Relaxed point defects in NaLiMgZn2Sn2S8 (P-4)

Each is one defect in a periodic cell, named by the atoms that it adds and removes. Nearby atoms may have rearranged, and its site needn't be the most stable one. Unless it was free, the lattice is the bulk crystal's, which may come from another functional.

One interstitial Sn atom (Li4Mg4Na4S32Sn9Zn8, charge +4), relaxed in r2SCAN:
61
Lattice="10.8406 0 0 0 10.8406 0 0 0 11.8446" pbc="T T T"
Li 2.681 2.718 0.009
Li 8.111 2.705 0.004
Na 10.828 5.417 0.024
Li 8.147 8.132 0.005
S 1.351 1.446 1.728
S 6.811 1.448 1.73
S 4.024 3.93 1.694
S 9.433 3.925 1.715
S 1.413 6.898 1.703
S 6.829 6.894 1.693
S 4.044 9.383 1.715
S 9.497 9.386 1.72
Sn 2.868 0.14 3.004
Zn 10.686 7.911 3.036
Sn 7.984 10.685 3.01
Zn 5.42 2.732 3.137
Zn 0.155 2.912 3.052
Sn 2.754 5.431 3.07
Sn 8.09 5.393 3.076
Zn 5.428 8.096 3.127
S 9.466 1.403 4.498
S 6.625 4.157 4.533
S 4.212 6.682 4.52
S 1.374 9.431 4.486
S 4.219 1.279 4.591
S 1.27 4.216 4.565
S 9.566 6.627 4.561
S 6.614 9.558 4.59
Mg 2.834 2.857 5.816
Mg 8.002 7.984 5.814
Sn 0.003 10.835 5.915
Mg 7.973 2.843 6.035
Mg 2.867 7.996 6.026
S 6.633 1.266 7.283
S 4.151 4.2 7.317
S 9.551 4.227 7.258
S 1.294 6.609 7.252
S 6.693 6.63 7.313
S 4.211 9.566 7.282
S 1.401 1.36 7.357
S 9.44 9.476 7.36
Zn 2.746 5.418 8.716
Zn 8.098 5.419 8.719
Zn 7.937 0.151 8.798
Sn 5.399 2.742 8.771
Sn 10.69 2.858 8.829
Sn 0.156 7.973 8.829
Sn 5.446 8.087 8.767
Zn 2.917 10.679 8.805
S 3.923 1.415 10.136
S 9.377 1.372 10.13
S 1.449 4.024 10.119
S 3.94 6.832 10.147
S 9.388 6.82 10.119
S 6.914 9.425 10.131
S 1.451 9.479 10.127
S 6.891 4.016 10.15
Na 5.425 0.009 11.805
Na 10.834 0.01 11.836
Na 5.412 5.425 11.843
Li 2.714 8.152 11.841

One interstitial Sn atom (Li4Mg4Na4S32Sn9Zn8, charge +2), loosely relaxed in r2SCAN:
61
Lattice="10.8406 0 0 0 10.8406 0 0 0 11.8446" pbc="T T T"
Li 2.774 2.705 0.004
Li 2.719 8.119 0.04
Na 0.163 5.436 0.067
S 6.633 1.471 1.552
S 9.372 4.062 1.559
S 1.373 1.486 1.654
S 3.97 4.051 1.695
S 6.728 6.947 1.709
S 9.408 9.399 1.664
S 1.361 6.996 1.786
S 3.931 9.393 1.812
Zn 0.04 2.921 2.909
Sn 7.931 10.823 2.9
Sn 8.064 5.449 3.03
Sn 2.703 0.134 3.107
Zn 5.372 2.77 3.066
Sn 2.69 5.501 3.118
Zn 10.684 8.13 3.136
Zn 5.362 8.144 3.195
S 9.299 1.593 4.105
S 4.189 1.335 4.547
S 1.23 4.148 4.508
S 6.592 4.198 4.481
S 9.549 6.665 4.521
S 6.66 9.599 4.542
S 4.12 6.747 4.606
S 1.18 9.637 4.618
Mg 8.001 7.989 5.827
Mg 8.014 2.804 5.899
Mg 2.841 2.884 5.851
Mg 2.71 8.144 6.013
Sn 10.505 0.372 6.173
S 6.761 1.206 7.284
S 9.614 4.114 7.26
S 4.265 4.179 7.322
S 1.368 6.571 7.31
S 6.72 6.567 7.314
S 4.221 9.537 7.325
S 1.694 1.418 7.502
S 9.414 9.208 7.47
Zn 8.168 5.337 8.699
Zn 2.847 5.384 8.733
Sn 5.461 2.643 8.753
Sn 0.06 2.788 8.81
Sn 5.487 8.041 8.761
Zn 8.092 10.823 8.763
Sn 0.1 7.876 8.858
Zn 2.92 10.683 8.851
S 9.481 1.332 10.077
S 6.935 3.949 10.116
S 1.472 9.37 10.14
S 4.042 1.356 10.209
S 1.548 4.049 10.174
S 9.416 6.645 10.21
S 4.01 6.8 10.187
S 6.929 9.372 10.158
Li 8.13 2.644 11.782
Na 5.501 5.36 11.824
Li 8.152 8.045 11.843
Na 5.361 10.634 11.831
Na 0.039 10.788 11.826

One interstitial Sn atom (Li4Mg4Na4S32Sn9Zn8, charge +3, atomic moments summing to 0.7 μB), loosely relaxed in r2SCAN:
61
Lattice="10.8406 0 0 0 10.8406 0 0 0 11.8446" pbc="T T T"
Li 2.685 2.718 0.016
Na 0.001 5.405 0.029
Na 5.427 5.414 0.001
Li 8.151 8.123 0.015
S 1.37 1.435 1.724
S 6.747 1.476 1.677
S 4.004 3.957 1.688
S 9.418 3.952 1.682
S 1.403 6.894 1.677
S 6.82 6.896 1.691
S 4.068 9.371 1.688
S 9.46 9.412 1.719
Sn 2.852 0.082 3.011
Zn 0.1 2.869 3.036
Zn 10.721 7.975 3.033
Sn 7.973 10.772 2.998
Zn 5.4 2.754 3.124
Sn 2.73 5.446 3.071
Sn 8.095 5.407 3.073
Zn 5.427 8.102 3.13
S 9.37 1.5 4.395
S 1.436 9.368 4.42
S 1.256 4.185 4.539
S 6.61 4.183 4.524
S 4.211 6.673 4.522
S 9.572 6.664 4.539
S 4.197 1.296 4.567
S 6.632 9.563 4.567
Mg 2.819 2.855 5.843
Mg 8.013 8 5.838
Sn 10.833 0.021 5.896
Mg 7.964 2.842 6.014
Mg 2.858 8.007 6.014
S 6.665 1.255 7.313
S 4.179 4.201 7.319
S 9.558 4.192 7.278
S 1.305 6.619 7.282
S 6.691 6.621 7.318
S 4.192 9.565 7.31
S 1.476 1.41 7.439
S 9.399 9.409 7.429
Zn 2.762 5.417 8.722
Zn 8.109 5.402 8.72
Zn 7.996 0.098 8.801
Sn 5.399 2.724 8.78
Sn 10.766 2.84 8.835
Sn 0.094 7.973 8.834
Sn 5.455 8.089 8.773
Zn 2.873 10.71 8.814
S 9.401 1.38 10.133
S 6.891 4.006 10.15
S 1.449 9.44 10.136
S 3.941 1.408 10.168
S 1.474 4.058 10.155
S 3.965 6.82 10.156
S 9.378 6.768 10.158
S 6.908 9.416 10.159
Li 8.112 2.696 11.833
Li 2.725 8.134 11.836
Na 0.008 10.835 11.835
Na 5.42 10.828 11.798

One interstitial Sn atom (Li4Mg4Na4S32Sn9Zn8, charge +1, atomic moments summing to 0.7 μB), loosely relaxed in r2SCAN:
61
Lattice="10.8406 0 0 0 10.8406 0 0 0 11.8446" pbc="T T T"
Li 8.153 8.053 0.024
Na 0.066 10.798 0.014
Na 0.195 5.428 0.08
Li 2.75 8.141 0.07
S 6.699 1.502 1.545
S 1.424 1.599 1.505
S 9.379 4.076 1.549
S 4.019 4.113 1.668
S 6.768 6.954 1.734
S 4.001 9.401 1.737
S 9.435 9.384 1.683
S 1.349 7.02 1.806
Zn 0.103 2.915 2.823
Sn 7.97 10.837 2.898
Zn 5.397 2.804 3.047
Sn 8.083 5.438 3.041
Sn 2.671 0.141 3.121
Sn 2.71 5.525 3.107
Zn 10.682 8.135 3.222
Zn 5.358 8.189 3.152
S 9.381 1.587 4.09
S 4.318 1.405 4.526
S 1.26 4.14 4.472
S 6.619 4.196 4.49
S 6.701 9.602 4.535
S 9.545 6.628 4.552
S 4.12 6.792 4.595
S 0.973 9.502 4.824
Mg 2.891 2.863 5.787
Mg 7.992 7.961 5.829
Mg 8.032 2.757 5.865
Mg 2.643 8.115 6.025
Sn 10.406 0.298 6.225
S 6.766 1.191 7.296
S 9.58 4.102 7.261
S 4.24 4.181 7.32
S 1.336 6.53 7.339
S 6.693 6.558 7.337
S 4.189 9.517 7.317
S 1.657 1.41 7.43
S 9.319 9.147 7.561
Sn 5.447 2.643 8.725
Zn 8.153 5.329 8.71
Zn 2.828 5.365 8.742
Sn 0.046 2.762 8.777
Sn 5.453 8.04 8.772
Zn 2.872 10.694 8.811
Zn 8.06 10.817 8.813
Sn 0.075 7.855 8.877
S 9.489 1.317 10.087
S 6.917 3.93 10.115
S 1.517 4.031 10.15
S 1.456 9.366 10.13
S 4.012 1.363 10.164
S 9.403 6.616 10.245
S 3.988 6.782 10.195
S 6.881 9.363 10.196
Li 8.173 2.658 11.769
Li 2.816 2.77 11.812
Na 5.559 5.416 11.822
Na 5.362 10.723 11.832

S in place of one Na atom (Li4Mg4Na3S33Sn8Zn8, charge +1), relaxed in r2SCAN:
60
Lattice="10.8406 0 0 0 10.8406 0 0 0 11.8446" pbc="T T T"
Na 5.438 5.408 0.026
S 10.746 0.109 0.854
S 3.898 3.866 1.623
S 6.949 6.98 1.618
S 4.037 9.357 1.649
S 6.814 1.486 1.669
S 9.468 3.961 1.689
S 1.386 6.885 1.669
S 1.224 1.311 1.928
S 9.609 9.575 1.913
Sn 2.699 5.405 3.046
Sn 8.148 5.45 3.047
Zn 5.445 8.086 3.043
Zn 5.402 2.764 3.054
Sn 2.852 10.691 3.22
Sn 7.991 0.154 3.25
Zn 10.675 2.834 3.297
Zn 0.184 8.012 3.272
S 4.186 6.685 4.448
S 4.196 1.345 4.512
S 1.278 4.148 4.541
S 6.649 4.184 4.453
S 9.565 6.727 4.529
S 6.628 9.505 4.523
S 1.315 9.517 4.633
S 9.519 1.343 4.658
Mg 2.726 2.73 5.95
Mg 8.037 2.815 5.977
Mg 2.786 8.039 5.972
Mg 8.104 8.115 5.951
S 1.304 1.248 7.232
S 9.557 9.57 7.225
S 6.695 1.264 7.28
S 4.155 4.171 7.302
S 9.55 4.192 7.271
S 1.303 6.637 7.276
S 6.7 6.652 7.304
S 4.153 9.563 7.283
Zn 8.172 0.01 8.646
Sn 5.418 2.698 8.747
Sn 10.828 2.676 8.673
Zn 2.718 5.419 8.703
Zn 8.134 5.405 8.707
Sn 0.029 8.148 8.684
Sn 5.422 8.117 8.742
Zn 2.675 10.795 8.661
S 3.953 1.347 10.094
S 9.466 1.315 10.075
S 1.428 4.016 10.077
S 6.892 3.998 10.144
S 9.419 6.81 10.081
S 1.371 9.511 10.091
S 6.888 9.474 10.085
S 3.968 6.809 10.152
Li 2.635 2.66 11.636
Li 8.211 8.181 11.623
Li 8.234 2.63 11.74
Li 2.625 8.198 11.707
Na 5.436 0.003 11.798
Na 0.003 5.415 11.789

S in place of one Na atom (Li4Mg4Na3S33Sn8Zn8, charge -1), loosely relaxed in r2SCAN:
60
Lattice="10.8406 0 0 0 10.8406 0 0 0 11.8446" pbc="T T T"
Na 5.417 0.02 0.002
Li 8.553 2.42 0.122
S 0.318 1.305 0.283
S 6.884 1.416 1.695
S 4.035 3.941 1.661
S 1.377 6.814 1.704
S 6.834 6.909 1.653
S 3.984 9.373 1.672
S 9.621 9.439 1.688
S 9.458 3.994 1.808
S 1.464 1.704 1.967
Zn 5.422 2.659 3.07
Sn 2.755 5.399 3.079
Sn 8.072 5.441 3.109
Zn 5.421 8.14 3.078
Zn 10.806 8.065 3.129
Sn 8.219 10.789 3.07
Sn 2.671 10.745 3.158
Zn 10.755 2.834 3.362
S 4.165 1.259 4.515
S 6.612 4.113 4.506
S 4.195 6.724 4.504
S 6.699 9.526 4.491
S 9.557 1.278 4.608
S 1.329 4.206 4.637
S 9.538 6.685 4.557
S 1.237 9.444 4.588
Mg 2.77 2.694 5.93
Mg 8.045 2.695 5.906
Mg 2.732 8.076 5.934
Mg 8.082 8.09 5.92
S 1.324 1.24 7.247
S 9.495 4.158 7.223
S 6.651 1.215 7.261
S 4.175 4.147 7.313
S 1.282 6.663 7.277
S 6.691 6.651 7.337
S 9.53 9.508 7.253
S 4.09 9.551 7.335
Sn 10.813 2.685 8.64
Zn 8.114 10.782 8.616
Zn 2.723 5.435 8.652
Zn 8.122 5.364 8.722
Sn 0 8.11 8.745
Zn 2.62 10.778 8.748
Sn 5.431 2.67 8.764
Sn 5.405 8.117 8.766
S 9.414 1.293 9.969
S 1.414 4.069 9.993
S 3.937 1.355 10.12
S 9.378 6.769 10.129
S 6.871 9.446 10.129
S 6.935 3.921 10.163
S 3.93 6.814 10.154
S 1.275 9.515 10.175
Li 2.361 2.532 11.581
Na 10.835 5.323 11.826
Na 5.455 5.386 11.805
Li 2.573 8.191 11.81
Li 8.267 8.215 11.839

S in place of one Na atom (Li4Mg4Na3S33Sn8Zn8, charge +2, atomic moments summing to 0.7 μB), relaxed in r2SCAN:
60
Lattice="10.8406 0 0 0 10.8406 0 0 0 11.8446" pbc="T T T"
Na 5.413 0.006 0.037
Na 10.832 5.434 0.034
Li 8.161 2.66 0.174
Li 2.664 8.205 0.179
S 6.818 1.43 1.746
S 3.98 3.914 1.7
S 9.488 3.949 1.741
S 1.362 6.889 1.745
S 6.874 6.92 1.706
S 1.354 1.394 1.787
S 4.033 9.406 1.753
S 9.505 9.424 1.791
Zn 5.423 2.709 3.138
Sn 2.703 5.424 3.101
Sn 8.155 5.413 3.107
Zn 5.424 8.123 3.138
Sn 8.13 0.02 3.182
Zn 10.834 2.691 3.201
Zn 0.014 8.132 3.218
Sn 2.73 10.818 3.195
S 6.659 4.156 4.53
S 4.184 6.683 4.534
S 4.207 1.298 4.575
S 9.593 1.287 4.617
S 1.265 4.142 4.559
S 9.58 6.692 4.579
S 6.645 9.547 4.561
S 1.256 9.551 4.624
Mg 8.109 2.735 5.894
Mg 2.805 2.793 5.883
Mg 2.733 8.101 5.903
Mg 8.038 8.053 5.883
S 1.33 1.303 7.194
S 9.52 9.536 7.192
S 6.711 1.275 7.296
S 9.507 4.2 7.314
S 1.347 6.645 7.34
S 4.129 9.56 7.307
S 4.17 4.194 7.387
S 6.67 6.651 7.384
Zn 2.841 0.18 8.546
Zn 8.006 10.665 8.54
Sn 0.155 2.849 8.594
Sn 10.686 7.995 8.605
Sn 5.449 2.701 8.782
Zn 2.769 5.438 8.797
Zn 8.082 5.394 8.772
Sn 5.396 8.137 8.792
S 9.543 1.239 9.929
S 1.274 9.621 9.962
S 3.964 1.382 10.148
S 6.876 9.472 10.149
S 6.976 3.904 10.211
S 1.468 4.039 10.175
S 9.355 6.806 10.168
S 3.867 6.943 10.229
S 10.817 0.01 11.013
Li 2.629 2.616 11.841
Na 5.426 5.422 11.834
Li 8.205 8.24 11.84

S in place of one Li atom (Li3Mg4Na4S33Sn8Zn8, charge +1), relaxed in r2SCAN:
60
Lattice="10.8406 0 0 0 10.8406 0 0 0 11.8446" pbc="T T T"
Na 0.117 0.121 0.078
Na 5.204 0.193 0.072
Li 8.119 2.723 0.117
Na 0.18 5.256 0.053
Na 5.309 5.381 0.097
Li 2.691 8.147 0.11
Li 8.13 8.151 0.064
S 6.806 6.871 1.704
S 9.493 9.409 1.69
S 6.794 1.464 1.751
S 4.013 3.933 1.847
S 9.477 3.947 1.754
S 1.408 6.848 1.752
S 4.012 9.403 1.762
S 1.442 1.48 1.874
Sn 8.133 5.428 3.104
Zn 0.002 8.127 3.138
Zn 5.422 8.126 3.142
Sn 8.144 10.827 3.095
Zn 0.022 2.705 3.228
Zn 5.403 2.707 3.22
Sn 2.735 5.415 3.184
Sn 2.7 10.829 3.212
S 9.577 6.721 4.547
S 6.686 9.549 4.539
S 4.201 1.245 4.649
S 9.578 1.253 4.576
S 1.228 4.183 4.637
S 6.669 4.175 4.571
S 4.195 6.729 4.593
S 1.218 9.522 4.608
Mg 8.096 2.691 5.823
Mg 2.703 2.708 5.873
Mg 2.698 8.11 5.891
Mg 8.12 8.128 5.905
S 1.23 1.196 7.183
S 4.165 4.216 7.202
S 6.744 1.239 7.313
S 9.446 4.168 7.282
S 1.244 6.684 7.295
S 4.141 9.555 7.286
S 6.738 6.711 7.387
S 9.489 9.549 7.392
Sn 10.632 2.535 8.546
Zn 2.88 5.631 8.522
Zn 2.512 10.625 8.512
Sn 5.581 2.881 8.587
Zn 8.138 5.466 8.789
Sn 10.807 8.101 8.795
Sn 5.422 8.156 8.795
Zn 8.081 10.784 8.799
S 3.875 1.44 9.794
S 1.477 3.973 9.761
S 9.362 1.37 10.181
S 6.857 4.063 10.199
S 9.463 6.728 10.242
S 3.952 6.819 10.163
S 1.429 9.448 10.157
S 6.746 9.536 10.254
S 2.624 2.676 10.891

S in place of one Li atom (Li3Mg4Na4S33Sn8Zn8, charge +3), relaxed in r2SCAN:
60
Lattice="10.8406 0 0 0 10.8406 0 0 0 11.8446" pbc="T T T"
Li 8.126 2.717 0.021
Li 8.131 8.139 0.012
Na 0.417 0.422 0.093
Na 4.997 5.013 0.104
S 6.668 6.7 1.549
S 9.611 9.555 1.552
S 6.761 1.477 1.727
S 9.507 3.938 1.73
S 1.411 6.811 1.718
S 4.017 9.438 1.72
S 1.95 1.998 2.151
S 3.486 3.415 2.158
Sn 8.104 5.441 3.019
Zn 5.453 8.065 3.02
Zn 10.824 8.188 3.024
Sn 8.167 10.818 3.015
Zn 5.548 2.496 3.404
Zn 10.716 2.918 3.405
Sn 2.473 5.477 3.376
Sn 2.96 10.784 3.376
S 9.55 6.778 4.419
S 6.717 9.486 4.416
S 9.599 1.242 4.526
S 6.66 4.179 4.522
S 4.168 6.699 4.526
S 1.258 9.567 4.528
S 4.328 1.191 4.881
S 1.098 4.229 4.873
Mg 8.122 2.704 5.83
Mg 2.713 8.132 5.927
Mg 8.131 8.132 5.907
Mg 2.711 2.71 5.994
S 1.229 1.166 7.189
S 4.2 4.249 7.187
S 6.801 1.239 7.304
S 9.452 4.174 7.291
S 1.252 6.725 7.301
S 4.175 9.538 7.301
S 9.517 9.574 7.349
S 6.747 6.691 7.352
Sn 10.622 2.517 8.539
Zn 2.893 5.657 8.514
Zn 2.535 10.603 8.518
Sn 5.637 2.903 8.55
Zn 8.134 5.481 8.79
Sn 5.457 8.119 8.802
Sn 10.805 8.144 8.798
Zn 8.13 10.776 8.796
S 3.915 1.46 9.742
S 1.487 3.982 9.719
S 9.416 1.346 10.21
S 6.84 4.085 10.216
S 3.986 6.783 10.183
S 9.458 6.755 10.217
S 1.432 9.48 10.182
S 6.795 9.514 10.224
S 2.697 2.728 10.823
Na 5.266 0.156 11.82
Na 0.143 5.271 11.815
Li 2.706 8.135 11.842

S in place of one Li atom (Li3Mg4Na4S33Sn8Zn8, charge -1), loosely relaxed in r2SCAN:
60
Lattice="10.8406 0 0 0 10.8406 0 0 0 11.8446" pbc="T T T"
Li 8.205 2.702 -0.001
Na 5.356 5.235 0.027
Li 2.736 8.137 0.043
Li 8.152 8.185 0.016
Na 0.043 5.322 0.097
S 6.808 6.845 1.648
S 9.588 9.463 1.613
S 6.838 1.451 1.722
S 1.458 6.85 1.72
S 4.048 9.424 1.734
S 4.055 3.864 1.835
S 9.448 3.939 1.8
S 1.433 1.433 1.988
Sn 8.2 10.82 3.047
Sn 2.77 5.375 3.126
Sn 8.109 5.423 3.105
Zn 0.05 8.137 3.085
Zn 5.44 8.115 3.086
Zn 5.452 2.688 3.218
Zn 0.02 2.721 3.265
Sn 2.754 10.798 3.258
S 4.207 6.732 4.539
S 9.583 6.751 4.488
S 6.746 9.51 4.473
S 9.572 1.246 4.583
S 1.28 4.185 4.632
S 6.662 4.174 4.583
S 1.265 9.457 4.619
S 4.257 1.234 4.666
Mg 8.072 2.67 5.847
Mg 2.759 2.714 5.915
Mg 2.739 8.066 5.947
Mg 8.159 8.127 5.915
S 1.303 1.208 7.209
S 6.768 1.164 7.24
S 4.253 4.165 7.218
S 9.439 4.174 7.177
S 1.319 6.631 7.336
S 4.145 9.538 7.316
S 6.75 6.719 7.353
S 9.577 9.514 7.352
Sn 10.724 2.644 8.521
Zn 2.891 5.417 8.619
Zn 2.746 0.015 8.688
Sn 5.5 2.646 8.66
Zn 8.147 5.412 8.731
Zn 8.132 10.776 8.712
Sn 0.043 8.087 8.8
Sn 5.443 8.145 8.794
S 1.225 4.188 9.837
S 3.897 1.546 9.992
S 9.388 1.365 10.054
S 6.911 3.982 10.111
S 1.495 9.451 10.15
S 4.011 6.77 10.165
S 9.398 6.792 10.191
S 6.812 9.523 10.214
S 1.512 3.048 11.555
Na 5.229 0.216 11.835
Na 0.263 0.342 11.783

S in place of one Li atom (Li3Mg4Na4S33Sn8Zn8, charge -3), loosely relaxed in r2SCAN:
60
Lattice="10.8406 0 0 0 10.8406 0 0 0 11.8446" pbc="T T T"
Na 0.026 5.358 0.002
Li 8.075 2.643 0.115
S 6.893 6.905 1.641
S 1.451 6.878 1.679
S 4.121 9.49 1.667
S 9.667 9.497 1.712
S 4.129 3.918 1.788
S 9.472 3.979 1.793
S 1.445 1.457 1.926
S 6.796 1.53 1.933
Zn 5.477 8.163 3.046
Sn 8.243 0.016 3.095
Sn 2.789 5.402 3.053
Sn 8.13 5.445 3.13
Zn 0.06 8.137 3.113
Zn 0.049 2.726 3.244
Sn 2.783 10.833 3.2
Zn 5.415 2.757 3.311
S 4.204 6.773 4.476
S 9.591 6.773 4.525
S 6.777 9.51 4.495
S 9.615 1.293 4.62
S 1.339 4.209 4.582
S 6.662 4.236 4.621
S 1.293 9.498 4.568
S 4.245 1.258 4.672
Mg 2.757 2.719 5.947
Mg 8.122 2.752 5.891
Mg 2.726 8.102 5.884
Mg 8.156 8.143 5.98
S 9.54 4.205 7.117
S 1.441 1.185 7.167
S 6.748 6.596 7.246
S 6.849 1.224 7.318
S 4.26 4.143 7.257
S 1.28 6.724 7.257
S 4.154 9.459 7.26
S 9.466 9.605 7.45
Zn 2.823 0.071 8.619
Sn 10.49 2.317 8.628
Zn 2.703 5.288 8.56
Zn 8.27 5.404 8.621
Sn 5.548 2.67 8.735
Sn 5.267 7.864 8.675
Sn 0.065 8.177 8.779
Zn 7.939 10.666 8.956
S 1.004 4.2 9.623
S 4.067 1.42 10.059
S 7.013 4.044 10.101
S 3.794 6.605 10.115
S 9.413 6.892 10.148
S 1.503 9.556 10.13
S 6.545 9.12 10.164
S 8.477 0.585 10.967
S 1.47 3.152 11.367
Na 0.174 0.605 11.593
Na 5.693 0.193 11.786
Na 5.416 5.351 11.815
Li 2.734 8.203 11.815
Li 8.262 8.448 11.776

S in place of one Li atom (Li3Mg4Na4S33Sn8Zn8, charge +2, atomic moments summing to 0.7 μB), relaxed in r2SCAN:
60
Lattice="10.8406 0 0 0 10.8406 0 0 0 11.8446" pbc="T T T"
Na 5.241 0.176 0.024
Na 0.161 5.268 0.015
Li 8.124 8.135 0.026
Na 0.28 0.29 0.11
Li 8.127 2.723 0.075
Na 5.117 5.14 0.103
Li 2.707 8.137 0.067
S 6.726 6.756 1.612
S 9.548 9.484 1.615
S 6.773 1.482 1.746
S 9.504 3.931 1.746
S 1.415 6.83 1.738
S 4.021 9.417 1.739
S 1.668 1.7 2.006
S 3.783 3.706 2.016
Sn 8.134 5.43 3.058
Zn 5.445 8.089 3.075
Zn 10.831 8.155 3.078
Sn 8.144 10.823 3.054
Zn 5.452 2.625 3.318
Zn 10.831 2.78 3.308
Sn 2.61 5.443 3.291
Sn 2.826 10.807 3.293
S 9.59 1.237 4.543
S 6.68 4.181 4.548
S 9.567 6.748 4.483
S 6.7 9.511 4.477
S 4.191 6.726 4.563
S 1.234 9.534 4.562
S 4.261 1.212 4.769
S 1.165 4.204 4.764
Mg 8.127 2.7 5.819
Mg 2.711 2.709 5.937
Mg 2.716 8.135 5.911
Mg 8.13 8.131 5.906
S 1.234 1.18 7.191
S 4.193 4.236 7.186
S 6.791 1.24 7.302
S 9.46 4.173 7.286
S 1.258 6.717 7.296
S 4.167 9.554 7.305
S 6.745 6.704 7.367
S 9.512 9.564 7.365
Sn 10.635 2.528 8.545
Zn 2.896 5.649 8.512
Zn 2.528 10.614 8.525
Sn 5.62 2.893 8.556
Zn 8.142 5.478 8.784
Sn 5.45 8.139 8.803
Sn 10.813 8.129 8.797
Zn 8.119 10.78 8.796
S 1.489 3.995 9.729
S 3.904 1.46 9.764
S 9.397 1.361 10.197
S 6.857 4.074 10.198
S 9.469 6.743 10.227
S 3.977 6.802 10.174
S 1.433 9.467 10.18
S 6.78 9.532 10.24
S 2.697 2.745 10.843

S in place of one Li atom (Li3Mg4Na4S33Sn8Zn8, charge -2, atomic moments summing to 0.7 μB), loosely relaxed in r2SCAN:
60
Lattice="10.8406 0 0 0 10.8406 0 0 0 11.8446" pbc="T T T"
Li 8.099 2.658 0.022
Na 5.347 5.264 0.016
Li 2.716 8.089 0.004
Na 10.818 5.381 0.079
S 1.43 6.844 1.738
S 6.804 6.84 1.661
S 4.027 9.404 1.716
S 9.545 9.431 1.654
S 6.784 1.439 1.76
S 4.022 3.886 1.805
S 9.425 3.931 1.77
S 1.433 1.441 1.875
Sn 2.749 5.371 3.139
Sn 8.104 5.404 3.113
Zn 0.021 8.121 3.112
Zn 5.428 8.12 3.089
Sn 8.18 10.83 3.071
Zn 0.029 2.708 3.204
Zn 5.402 2.696 3.219
Sn 2.711 10.81 3.197
S 4.187 6.74 4.539
S 9.577 6.718 4.506
S 6.736 9.501 4.49
S 4.182 1.245 4.632
S 9.583 1.265 4.56
S 6.671 4.14 4.576
S 1.267 4.153 4.618
S 1.249 9.48 4.591
Mg 8.142 2.709 5.915
Mg 2.753 8.137 5.943
Mg 8.158 8.106 5.931
Mg 2.699 2.68 5.986
S 6.772 1.163 7.217
S 4.307 4.125 7.169
S 1.31 1.2 7.29
S 9.488 4.127 7.27
S 1.36 6.679 7.297
S 6.748 6.697 7.329
S 9.566 9.513 7.343
S 4.173 9.556 7.313
Zn 3.024 5.445 8.548
Zn 2.764 0.031 8.669
Sn 5.54 2.641 8.671
Zn 8.184 5.39 8.678
Zn 8.082 10.733 8.708
Sn 0.053 8.084 8.787
Sn 5.462 8.133 8.784
Sn 10.771 2.576 8.931
S 1.302 4.608 9.782
S 3.95 1.534 10.008
S 6.903 4.021 10.114
S 4.029 6.784 10.144
S 1.513 9.438 10.146
S 9.352 6.845 10.171
S 6.791 9.497 10.217
S 9.102 1.155 10.276
S 1.377 3.1 11.275
Na 0.161 0.212 11.788
Na 5.262 0.177 11.826
Li 8.133 8.211 11.841

S in place of one Mg atom (Li4Mg3Na4S33Sn8Zn8, charge +2), relaxed in r2SCAN:
60
Lattice="10.8406 0 0 0 10.8406 0 0 0 11.8446" pbc="T T T"
Na 5.392 5.371 0.014
Li 2.719 8.182 0.004
S 9.38 4 1.638
S 6.758 1.411 1.727
S 3.956 3.908 1.733
S 1.389 6.897 1.675
S 6.747 6.917 1.703
S 9.427 9.398 1.706
S 1.337 1.479 1.753
S 3.984 9.492 1.856
Zn 5.654 2.993 2.95
Zn 10.702 2.74 3.087
Sn 2.665 5.436 3.1
Sn 8.125 5.488 3.057
Zn 10.797 8.099 3.093
Sn 8.114 10.82 3.135
Zn 5.389 8.124 3.191
Sn 2.47 10.783 3.164
S 9.562 1.307 4.538
S 1.065 4.202 4.479
S 6.687 4.213 4.548
S 9.589 6.706 4.529
S 4.139 6.667 4.55
S 1.136 9.472 4.625
S 6.637 9.572 4.584
S 3.829 1.363 4.916
Mg 8.115 2.728 5.899
Mg 2.709 8.079 5.936
Mg 8.136 8.139 5.934
S 2.566 2.535 5.998
S 1.357 1.202 7.127
S 9.56 4.198 7.242
S 4.215 9.52 7.241
S 6.742 1.249 7.276
S 4.312 4.218 7.315
S 1.32 6.633 7.312
S 6.755 6.631 7.32
S 9.609 9.587 7.281
Sn 10.814 2.789 8.699
Zn 2.801 5.434 8.683
Zn 8.186 5.426 8.748
Sn 0.038 8.112 8.725
Zn 2.928 10.697 8.73
Zn 8.151 10.81 8.66
Sn 5.531 2.706 8.758
Sn 5.481 8.095 8.75
S 9.461 1.368 10.047
S 3.983 1.405 10.076
S 1.527 3.978 10.05
S 9.431 6.831 10.15
S 1.491 9.495 10.083
S 6.893 9.469 10.125
S 6.948 4.022 10.179
S 3.988 6.832 10.153
Li 2.698 2.643 11.812
Li 8.133 2.659 11.827
Na 0.058 5.375 11.792
Li 8.116 8.137 11.835
Na 0.006 10.824 11.829
Na 5.362 10.808 11.835
